Relaxed structures: amorphous Ni72La18P10

A learned potential made each cell by melting and quenching, and DFT then relaxed it at 0 K.

A cell of the glass, with its volume free (18 La, 72 Ni and 10 P atoms), relaxed in r2SCAN:
100
Lattice="11.4225 0 0 0 11.4225 0 0 0 11.4225" pbc="T T T"
La 5.591 11.134 0.001
Ni 7.926 9.051 0.096
Ni 5.546 3.105 0.247
La 2.538 4.249 0.178
Ni 1.822 0.924 0.289
La 8.25 1.99 0.997
Ni 6.352 7.353 0.977
Ni 10.402 9.353 1.016
Ni 7.42 5.046 1.105
Ni 10.807 0.313 1.42
Ni 3.966 1.622 1.396
Ni 11.416 2.688 1.39
Ni 3.281 10.745 1.429
P 4.277 6.752 1.455
Ni 1.126 10.007 1.526
La 9.305 7.1 1.819
Ni 0.76 7.627 1.845
Ni 4.717 8.898 1.765
Ni 8.515 10.623 1.949
Ni 0.544 5.213 2.013
P 6.898 9.154 2.072
Ni 9.579 4.149 2.283
Ni 6.021 1.698 2.591
Ni 2.713 6.149 2.821
La 5.07 4.205 2.852
Ni 2.598 8.841 2.965
La 1.61 1.094 3.116
P 7.858 5.025 3.329
Ni 10.058 1.771 3.355
P 11.356 3.657 3.437
Ni 7.871 2.893 3.722
La 5.098 10.881 3.843
La 10.652 10.112 3.941
Ni 7.84 0.408 4.008
Ni 3.892 2.002 3.968
Ni 7.809 9.158 4.039
Ni 2.027 4.027 4.14
La 5.368 7.482 4.325
Ni 8.631 6.672 4.482
Ni 9.677 4.504 4.768
La 0.482 6.618 4.758
Ni 6.121 2.058 4.989
P 3.431 5.428 5.12
P 2.775 9.062 5.097
Ni 0.042 3.014 5.493
Ni 2.524 11.204 5.462
Ni 2.257 2.132 5.783
Ni 0.383 0.719 5.946
Ni 4.267 3.457 5.852
Ni 8.582 10.334 5.947
P 8.333 8.108 5.979
Ni 4.314 1.074 6.219
La 8.955 1.746 6.163
Ni 6.432 0.023 6.265
Ni 2.937 7.228 6.328
Ni 0.998 9.528 6.27
La 6.971 4.838 6.397
Ni 6.444 9.028 6.388
Ni 9.625 6.402 6.73
Ni 4.24 9.931 6.653
Ni 10.181 8.677 6.897
P 10.559 10.757 6.994
Ni 10.005 4.173 7.187
Ni 4.324 5.388 7.255
Ni 6.013 2.312 7.364
Ni 0.699 7.438 7.419
La 1.613 4.262 7.517
Ni 4.931 7.722 7.839
Ni 7.664 7.546 7.995
Ni 3.672 2.471 8.077
Ni 2.652 8.702 8.173
La 2.087 0.208 8.44
Ni 5.013 0.314 8.391
Ni 8.13 3.196 8.426
Ni 10.793 2.406 8.543
Ni 0.416 9.531 8.625
La 7.643 10.53 8.624
Ni 8.63 5.473 8.731
Ni 11.071 5.817 8.681
Ni 6.187 5.991 8.939
P 4.593 9.634 8.874
Ni 10.461 0.051 8.989
Ni 1.943 6.516 9.198
P 4.026 5.985 9.322
Ni 4.912 3.943 9.377
Ni 6.35 1.983 9.663
Ni 8.773 1.497 9.761
Ni 1.567 2.405 9.767
La 10.102 8.05 9.838
Ni 6.142 8.352 9.918
Ni 7.141 4.27 10.286
Ni 3.876 1.898 10.42
Ni 7.705 6.658 10.618
La 10.18 4.256 10.728
Ni 11.024 1.499 10.757
Ni 0.291 10.617 10.829
La 2.576 8.416 11.026
Ni 9.321 10.965 11.052
Ni 5.234 5.613 11.211
Ni 0.54 6.291 11.208

A cell of the glass, with its volume free (18 La, 72 Ni and 10 P atoms), relaxed in r2SCAN:
100
Lattice="11.4055 0 0 0 11.4055 0 0 0 11.4055" pbc="T T T"
La 4.65 9.263 0.035
P 1.217 0.333 0.109
La 3.966 1.555 0.232
La 1.325 3.916 0.284
Ni 10.546 11.035 0.382
Ni 7.377 6.625 0.47
Ni 9.765 7.215 1.044
Ni 7.576 8.871 0.99
Ni 3.96 4.538 1.29
Ni 5.022 6.88 1.316
La 0.82 8.869 1.285
Ni 0.6 1.509 1.916
Ni 8.711 5.122 1.891
P 2.962 6.511 1.959
Ni 9.466 9.729 2.033
Ni 2.442 11.204 2.031
La 6.94 0.06 2.157
Ni 9.507 0.794 2.282
Ni 10.214 3.263 2.266
Ni 3.388 8.697 2.284
Ni 2.849 2.675 2.55
Ni 7.912 3 2.617
Ni 5.978 8.529 2.749
Ni 8.276 7.376 2.77
Ni 5.192 2.76 2.861
La 0.046 6.066 2.886
Ni 0.072 10.882 3.067
Ni 4.549 10.427 3.192
Ni 2.782 4.919 3.429
La 6.236 5.56 3.444
P 3.826 0.974 3.486
Ni 0.845 3.406 3.502
Ni 4.074 7.114 3.846
Ni 10.242 8.457 3.869
Ni 10.703 1.674 4.041
Ni 7.955 9.341 3.979
Ni 1.769 1.235 4.241
Ni 8.315 1.334 4.419
Ni 9.613 10.851 4.403
P 6.697 2.787 4.457
Ni 5.731 0.776 4.662
La 2 9.521 4.827
La 9.376 4.24 4.96
Ni 8.403 7.259 5.151
Ni 1.163 4.984 5.283
P 3.031 6.065 5.372
Ni 0.181 0.056 5.521
Ni 3.664 0.214 5.637
Ni 10.694 6.633 5.584
La 5.739 9.053 5.58
Ni 0.468 2.806 5.789
Ni 7.669 10.966 5.928
La 3.922 2.994 5.99
Ni 4.962 5.924 6.245
Ni 6.705 4.179 6.261
Ni 1.398 7.152 6.292
Ni 6.971 1.822 6.433
P 7.08 6.32 6.6
La 10.005 9.169 6.656
Ni 1.773 1.13 6.869
Ni 3.614 7.901 6.908
Ni 11.201 4.764 7.242
Ni 5.711 0.101 7.313
La 9.706 1.492 7.27
Ni 9.118 6.229 7.375
Ni 7.621 8.162 7.766
Ni 0.354 10.866 7.795
P 0.972 2.903 7.937
Ni 1.557 8.824 7.972
P 6.931 3.038 8.186
Ni 0.06 6.991 8.265
Ni 5.618 7.034 8.261
La 2.622 5.498 8.376
Ni 5.467 9.357 8.395
Ni 7.696 10.452 8.436
Ni 5.617 4.694 8.479
La 3.217 11.065 8.534
Ni 2.901 2.593 8.816
Ni 5.199 2.091 9.106
Ni 8.627 3.91 9.099
P 10.105 5.565 9.155
Ni 7.61 1.311 9.295
Ni 3.615 7.941 9.263
Ni 9.903 11.198 9.364
Ni 0.691 1.245 9.513
Ni 11.071 3.661 9.456
Ni 7.648 6.191 9.464
Ni 5.868 11.251 9.869
P 1.521 7.956 9.957
Ni 0.76 10.104 10.016
Ni 6.866 8.449 10.088
La 9.606 8.5 10.117
Ni 4.046 4.109 10.279
Ni 5.273 6.291 10.453
Ni 0.212 6.393 10.748
Ni 8.017 10.732 10.909
Ni 9.533 5.153 11.148
La 9.587 2.055 11.219
Ni 2.863 6.52 11.189
La 6.632 3.977 11.364

A cell of the glass, with its volume free (18 La, 72 Ni and 10 P atoms), relaxed in r2SCAN:
100
Lattice="11.4204 0 0 0 11.4204 0 0 0 11.4204" pbc="T T T"
Ni 11.345 5.112 0.149
P 0.961 3.236 0.188
Ni 4.927 10.738 0.39
Ni 4.371 4.612 0.451
Ni 8.176 2.54 0.618
Ni 9.055 4.736 0.622
Ni 7.764 6.677 0.553
P 5.56 6.557 0.754
Ni 10.294 6.988 1.087
Ni 3.046 9.538 1.228
Ni 0.975 10.622 1.179
Ni 1.083 1.567 1.546
La 7.288 9.283 1.463
La 4.586 1.69 1.642
Ni 6.835 4.72 1.619
Ni 0.981 8.306 1.714
Ni 10.348 9.47 1.697
P 7.542 0.876 1.837
Ni 2.195 3.848 1.779
Ni 1.053 5.9 2.339
Ni 4.445 7.942 2.257
P 11.073 0.223 2.574
La 10.323 3.661 2.648
Ni 8.704 6.035 2.746
Ni 7.26 2.767 2.843
Ni 6.466 6.837 2.842
Ni 4.844 10.37 2.759
Ni 8.999 11.183 2.914
La 4.292 4.973 3.116
P 2.486 7.496 3.086
Ni 2.552 2.229 3.453
La 2.357 10.585 3.637
Ni 6.598 0.389 3.818
La 10.735 7.672 3.936
Ni 6.345 9.157 4.048
Ni 0.372 1.526 4.131
Ni 1.17 3.972 4.071
Ni 7.128 4.845 4.219
Ni 10.802 10.693 4.499
Ni 4.388 1.51 4.641
P 6.112 2.774 4.596
Ni 1.843 6.174 4.638
Ni 8.729 9.484 4.562
Ni 7.748 7.279 4.741
Ni 9.315 5.362 5.15
Ni 4.797 10.726 5.262
La 8.983 1.744 5.399
Ni 2.197 1.205 5.606
La 4.508 7.71 5.551
P 0.063 5.006 5.71
Ni 0.413 2.852 6.17
La 3.372 3.738 6.25
Ni 6.184 1.377 6.295
P 6.982 6.025 6.28
Ni 11.329 0.542 6.427
Ni 6.549 3.879 6.4
Ni 10.104 9.875 6.566
La 7.209 10.123 6.662
Ni 1.521 6.365 6.889
Ni 9.883 3.997 7.031
La 1.573 9.706 6.98
Ni 3.961 0.819 7.211
La 9.964 7.127 7.363
Ni 4.552 10.033 7.487
Ni 7.997 2.523 7.752
Ni 5.363 5.595 7.752
Ni 1.601 1.479 7.861
Ni 9.168 0.125 8.018
Ni 7.953 5.129 7.978
Ni 5.387 2.688 8.118
P 3.278 6.349 8.217
Ni 10.589 2.015 8.326
Ni 6.717 0.657 8.626
Ni 0.084 11.155 8.667
La 0.732 4.374 8.833
P 3.324 2.223 8.926
Ni 1.536 7.794 8.885
Ni 4.016 8.301 8.875
Ni 10.12 9.302 8.967
Ni 3.759 4.369 9.17
La 6.929 7.69 9.312
Ni 9.331 3.873 9.351
Ni 5.597 10.18 9.62
Ni 8.003 10.264 9.715
Ni 8.555 1.642 9.826
Ni 4.842 1.117 10.035
Ni 11.074 7.054 10.013
Ni 0.927 1.662 10.098
Ni 9.073 6.033 10.1
Ni 4.706 6.31 10.103
La 2.672 10.733 10.148
La 6.557 3.805 10.263
Ni 0.291 9.047 10.925
Ni 2.993 2.849 10.978
Ni 9.274 8.42 10.97
Ni 10.357 2.834 11.074
La 10.074 0.041 11.157
Ni 6.912 0.498 11.182
Ni 4.773 8.466 11.232
La 2.334 6.691 11.405

A cell of the glass, with its volume free (18 La, 72 Ni and 10 P atoms), relaxed in r2SCAN:
100
Lattice="11.4348 0 0 0 11.4348 0 0 0 11.4348" pbc="T T T"
La 3.1 1.338 0.034
La 4.278 6.51 0.012
Ni 9.432 6.171 0.119
Ni 0.977 10.347 0.137
La 0.936 4.78 0.279
Ni 9.292 2.031 0.417
Ni 10.658 8.484 0.518
P 5.777 11.108 0.463
Ni 8.363 8.146 1.087
La 7.054 4.569 1.207
Ni 7.166 1.12 1.313
Ni 4.62 9.475 1.422
Ni 5.249 2.634 1.614
Ni 10.016 4.308 1.589
Ni 6.188 7.548 1.625
P 3.54 4.026 1.652
La 1.914 8.198 1.952
Ni 2.475 10.933 1.96
Ni 0.133 10.319 2.328
Ni 4.837 0.404 2.357
P 9.732 9.317 2.448
Ni 8.65 2.596 2.499
Ni 9.158 0.198 2.554
La 0.122 1.653 2.553
Ni 0.363 5.253 3.011
Ni 2.953 5.745 3.01
Ni 2.077 3.368 3.144
La 6.917 9.968 3.138
Ni 4.589 7.79 3.261
La 9.111 6.547 3.428
Ni 6.663 1.698 3.535
Ni 6.266 6.22 3.606
Ni 3.855 10.037 3.629
Ni 2.907 0.84 4.036
Ni 10.06 3.917 3.996
Ni 7.49 3.97 3.975
Ni 11.359 8.36 3.999
Ni 1.518 10.272 4.236
La 4.671 3.721 4.432
P 1.329 6.645 4.428
Ni 8.919 1.812 4.597
Ni 5.105 0.32 4.799
Ni 2.891 8.225 4.896
P 1.96 2.403 5.227
Ni 1.099 4.449 5.171
La 9.992 10.772 5.226
Ni 7.317 7.67 5.343
Ni 5.473 9.359 5.318
Ni 11.212 2.388 5.363
Ni 4.982 7.002 5.602
Ni 6.697 5.327 5.714
Ni 2.947 5.904 5.665
Ni 10.984 6.54 5.731
Ni 3.211 10.521 5.933
Ni 1.19 0.467 5.986
Ni 8.549 3.686 5.989
P 9.287 7.931 6.297
Ni 3.605 1.41 6.481
La 6.778 1.513 6.525
Ni 7.559 9.729 6.54
Ni 10.695 4.384 6.611
Ni 2.911 3.753 6.724
Ni 8.756 5.863 6.745
P 4.061 8.739 6.823
Ni 9.722 1.819 6.989
La 0.944 8.75 6.992
Ni 4.834 5.072 7.195
Ni 1.302 5.577 7.423
Ni 5.269 10.579 7.414
Ni 6.98 4.286 7.78
Ni 3.53 6.969 7.806
Ni 9.452 9.275 7.982
Ni 10.982 11.421 8.023
Ni 2.241 0.103 8.131
Ni 8.591 0.055 8.061
La 6.573 7.39 8.162
La 0.928 2.753 8.298
Ni 9.199 3.757 8.284
Ni 4.551 3.021 8.431
P 4.277 0.878 8.521
Ni 7.272 9.83 8.923
Ni 3.203 4.855 9.038
La 10.353 6.457 8.984
P 1.991 6.62 9.269
Ni 9.663 1.761 9.357
Ni 5.62 4.95 9.604
Ni 11.075 9.5 9.69
La 3.393 9.515 9.806
Ni 5.578 11.106 9.783
P 0.825 11.407 9.755
Ni 7.978 4.958 9.852
La 6.849 2.168 10.054
Ni 8.795 8.411 10.194
Ni 9.925 3.855 10.615
Ni 1.12 7.933 10.659
Ni 0.031 1.715 10.862
Ni 7.111 6.807 10.929
Ni 4.105 3.766 10.977
Ni 6.475 9.125 11.174
La 9.158 10.862 11.152

A cell of the glass, with its volume free (18 La, 72 Ni and 10 P atoms), relaxed in r2SCAN:
100
Lattice="11.4483 0 0 0 11.4483 0 0 0 11.4483" pbc="T T T"
Ni 7.932 2.525 0.118
Ni 7.824 9.819 0.12
La 0.053 1.621 0.248
Ni 2.52 0.209 0.41
La 0.534 7.971 0.598
Ni 2.516 3.154 0.659
La 9.279 4.802 0.852
P 6.894 6.81 0.875
P 3.502 7.584 1.01
Ni 5.601 8.77 1.102
Ni 0.502 10.659 1.337
Ni 4.239 1.61 1.532
Ni 2.557 5.685 1.518
Ni 4.932 6.072 1.495
Ni 9.643 10.22 1.711
La 6.672 0.002 1.873
P 1.043 4.097 1.955
Ni 7.871 8.386 1.998
Ni 8.848 1.643 2.082
Ni 6.526 2.84 2.212
Ni 0.063 5.918 2.512
La 3.316 10.226 2.486
Ni 6.975 5.389 2.57
Ni 4.239 3.875 2.668
Ni 10.747 3.176 2.831
Ni 10.068 8.021 2.783
Ni 10.814 0.589 3.052
Ni 8.408 3.674 3.595
Ni 9.452 5.914 3.622
Ni 6.072 9.086 3.582
Ni 11.413 9.853 3.562
La 1.99 1.865 3.694
Ni 2.139 4.818 3.746
Ni 4.845 1.849 3.879
P 9.467 1.917 4.182
La 4.733 6.527 4.194
Ni 7.741 7.486 4.171
Ni 7.224 1.601 4.319
Ni 6.052 3.9 4.351
La 1.328 7.661 4.478
La 8.813 10.415 4.644
P 7.634 5.378 4.723
Ni 5.359 11.036 4.725
Ni 3.753 3.766 5.098
Ni 9.915 7.85 5.18
Ni 4.139 9.025 5.206
Ni 2.96 11.049 5.226
La 11.096 4.594 5.413
P 0.762 10.845 5.389
Ni 10.932 1.336 5.601
Ni 2.362 5.579 6.02
P 6.201 0.897 6.176
Ni 3.994 1.397 6.259
Ni 1.59 1.14 6.542
Ni 6.365 5.256 6.462
Ni 8.556 6.342 6.456
Ni 11.329 9.188 6.486
Ni 5.587 2.979 6.587
Ni 2.234 9.377 6.64
La 8.383 2.856 6.83
La 6.449 8.739 6.752
Ni 2.332 3.289 6.964
Ni 3.675 7.473 7.103
Ni 4.178 4.893 7.197
Ni 7.726 11.216 7.234
Ni 9.101 9.147 7.287
Ni 10.499 7.116 7.412
Ni 1.302 7.273 7.411
Ni 0.045 2.644 7.741
Ni 0.832 4.991 7.797
Ni 9.773 4.94 8.28
P 7.607 5.551 8.25
La 10.73 11.395 8.275
Ni 5.532 6.549 8.424
Ni 4.058 2.743 8.485
Ni 5.925 4.142 8.635
La 3.189 11.31 8.612
P 4.48 8.418 9.007
Ni 0.017 8.712 8.951
Ni 2.343 8.689 8.957
Ni 8.283 10.353 9.328
La 6.548 1.098 9.473
Ni 1.913 3.043 9.481
P 11.317 4.022 9.572
La 2.873 5.754 9.63
Ni 11.365 6.353 9.572
Ni 9.741 2.473 9.738
Ni 8.006 3.906 9.708
La 8.835 7.802 9.892
Ni 5.942 9.655 10.027
Ni 6.933 5.93 10.311
Ni 1.262 10.163 10.511
Ni 3.703 1.786 10.588
Ni 5.124 7.302 10.763
Ni 10.356 10.116 10.798
Ni 3.531 9.201 11.01
Ni 8.953 0.489 11.22
La 5.335 3.868 11.441
Ni 0.725 4.858 11.383
Ni 4.787 11.233 11.384

A cell of the glass, with its volume free (18 La, 72 Ni and 10 P atoms), relaxed in r2SCAN:
100
Lattice="11.4416 0 0 0 11.4416 0 0 0 11.4416" pbc="T T T"
La 2.137 1.667 0.305
Ni 8.623 2.572 0.274
P 4.871 7.81 0.32
Ni 6.885 4.023 0.444
Ni 11.036 6.218 0.41
Ni 10.492 1.052 0.547
Ni 2.767 9.222 0.512
Ni 4.564 3.242 1.122
Ni 4.991 5.709 1.068
La 7.84 6.805 1.299
Ni 10.483 8.326 1.307
Ni 0.572 10.49 1.305
Ni 1.304 7.576 1.567
Ni 5.463 9.44 1.626
La 8.433 10.556 1.718
Ni 3.726 11.05 1.895
La 10.518 3.98 2.015
Ni 6.444 1.98 2.207
Ni 3.709 7.641 2.15
P 5.959 4.316 2.426
Ni 9.099 1.717 2.472
P 11.268 0.864 2.57
La 2.532 4.933 2.561
Ni 3.839 1.807 2.844
Ni 2.273 9.389 2.786
Ni 7.945 3.746 2.972
Ni 11.032 6.608 2.963
Ni 1.835 0.183 3.094
Ni 5.632 11.36 3.124
Ni 1.376 2.448 3.192
Ni 8.994 7.982 3.312
Ni 6.859 9.193 3.537
Ni 4.395 9.371 3.804
La 11.317 9.264 3.932
Ni 7.618 0.634 4.007
Ni 2.286 7.391 4.044
La 5.458 6.663 4.221
Ni 9.956 0.416 4.295
Ni 3.735 0.225 4.591
Ni 9.051 2.532 4.825
P 0.601 6.146 4.845
Ni 2.986 2.804 4.936
Ni 0.622 4.01 4.867
Ni 8.679 9.974 4.875
La 5.967 2.591 4.987
La 9.075 5.341 5.282
Ni 7.781 7.862 5.304
Ni 2.554 9.74 5.265
Ni 2.653 5.387 5.591
La 0.78 1.127 5.677
Ni 3.663 7.674 5.906
La 5.992 10.045 6.114
Ni 8.379 0.505 6.291
Ni 1.251 7.579 6.321
Ni 10.419 10.729 6.446
Ni 10.587 3.205 6.635
P 0.976 9.636 6.726
P 3.8 3.793 6.773
Ni 5.005 5.605 6.821
Ni 1.672 3.412 6.986
Ni 0.029 5.446 6.962
Ni 8.269 2.786 7.093
P 6.91 6.967 7.057
Ni 7.281 4.847 7.429
La 9.708 8.421 7.443
La 3.68 0.833 7.677
Ni 2.934 9.194 7.749
P 6.799 1.324 7.762
Ni 4.962 7.881 7.81
Ni 5.606 3.194 7.925
Ni 0.708 10.947 8.275
Ni 9.508 4.314 8.391
La 2.456 6.137 8.41
Ni 8.555 6.415 8.702
Ni 7.114 8.45 8.706
Ni 7.293 10.883 8.685
Ni 0.374 3.801 8.8
Ni 5.023 10.081 8.841
Ni 1.348 1.672 8.889
La 9.789 1.177 9.03
Ni 2.996 3.521 9.043
Ni 7.552 3.349 9.52
Ni 10.846 5.856 9.513
La 5.951 5.912 9.726
Ni 2.648 10.733 9.652
Ni 3.831 8.459 9.919
P 8.355 9.6 10.127
Ni 5.111 3.393 10.225
La 0.797 8.517 10.169
Ni 0.55 0.014 10.501
Ni 9.414 7.677 10.537
Ni 10.593 3.459 10.722
Ni 8.856 5.067 10.75
Ni 6.321 9.238 10.813
Ni 1.227 4.75 10.851
La 6.181 1.026 11.06
P 3.376 4.436 11.091
Ni 10.177 10.106 11.126
Ni 4.422 10.64 11.13
Ni 2.972 6.602 11.392
